Relaxed surfaces of Si21P3Zn3Hg (P-3m1)

Miller indices refer to the conventional cell with roughly a = 3.9 Å, c = 87.7 Å. A slab's termination, or an adsorbate's site, needn't be the most stable one. Unless it was free, the lattice is the bulk crystal's, which may come from another functional.

A (0001) slab (2 Hg, 6 P, 42 Si and 6 Zn atoms), relaxed in r2SCAN+rVV10 with the first 49 atoms held:
56
Lattice="3.8819 0 0 -1.9409 3.3618 0 0 0 99.0352" pbc="T T F"
Si 0 0 12.777
Si 0 2.241 13.547
Si 0 2.241 15.902
Si 1.941 1.121 16.671
Si 1.941 1.121 19.026
Si 0 0 19.796
Si 0 0 22.151
Si 0 2.241 22.92
Si 0 2.241 25.275
Si 1.941 1.121 26.045
Si 1.941 1.121 28.4
Si 0 0 29.17
Si 0 0 31.525
Si 0 2.241 32.296
P 0 2.241 34.553
Zn 1.941 1.121 34.965
Zn 0 2.241 37.359
P 1.941 1.121 37.771
Si 1.941 1.121 40.028
Si 0 0 40.799
Si 0 0 43.154
Si 0 2.241 43.924
Si 0 2.241 46.279
Si 1.941 1.121 47.049
Si 1.941 1.121 49.404
Si 0 0 50.173
Si 0 0 52.528
Si 0 2.241 53.298
Si 0 2.241 55.653
Si 1.941 1.121 56.422
Si 1.941 1.121 58.777
Si 0 0 59.547
Si 0 0 61.901
Si 0 2.241 62.68
P 0 2.241 64.948
Zn 1.941 1.121 65.254
Hg 1.941 1.121 68.014
Zn 1.941 1.121 70.774
P 0 2.241 71.079
Si 0 2.241 73.348
Si 0 0 74.126
Si 0 0 76.48
Si 1.941 1.121 77.25
Si 1.941 1.121 79.605
Si 0 2.241 80.374
Si 0 2.241 82.729
Si 0 0 83.499
Si 0 0 85.853
Si 1.941 1.121 86.631
Zn 0 2.241 7.17
P 1.941 1.121 7.365
Si 1.941 1.121 9.641
Si 0 0 10.424
P 1.941 1.121 88.9
Zn 0 2.241 89.198
Hg 0 2.241 91.978

A (0001) slab (2 Hg, 6 P, 42 Si and 6 Zn atoms), relaxed in r2SCAN+rVV10:
56
Lattice="3.8819 0 0 -1.9409 3.3618 0 0 0 99.4006" pbc="T T F"
Zn 0 2.241 7.275
P 1.941 1.121 7.469
Si 1.941 1.121 9.744
Si 0 0 10.528
Si 0 0 12.881
Si 0 2.241 13.65
Si 0 2.241 16.004
Si 1.941 1.121 16.773
Si 1.941 1.121 19.127
Si 0 0 19.895
Si 0 0 22.25
Si 0 2.241 23.018
Si 0 2.241 25.373
Si 1.941 1.121 26.141
Si 1.941 1.121 28.495
Si 0 0 29.264
Si 0 0 31.618
Si 0 2.241 32.395
P 0 2.241 34.663
Zn 1.941 1.121 34.969
Hg 1.941 1.121 37.729
Zn 1.941 1.121 40.489
P 0 2.241 40.794
Si 0 2.241 43.063
Si 0 0 43.84
Si 0 0 46.194
Si 1.941 1.121 46.962
Si 1.941 1.121 49.316
Si 0 2.241 50.084
Si 0 2.241 52.438
Si 0 0 53.207
Si 0 0 55.561
Si 1.941 1.121 56.338
P 1.941 1.121 58.606
Zn 0 2.241 58.912
Hg 0 2.241 61.671
Zn 0 2.241 64.431
P 1.941 1.121 64.737
Si 1.941 1.121 67.006
Si 0 0 67.783
Si 0 0 70.137
Si 0 2.241 70.905
Si 0 2.241 73.26
Si 1.941 1.121 74.028
Si 1.941 1.121 76.382
Si 0 0 77.151
Si 0 0 79.505
Si 0 2.241 80.274
Si 0 2.241 82.628
Si 1.941 1.121 83.396
Si 1.941 1.121 85.751
Si 0 0 86.519
Si 0 0 88.873
Si 0 2.241 89.656
P 0 2.241 91.932
Zn 1.941 1.121 92.126
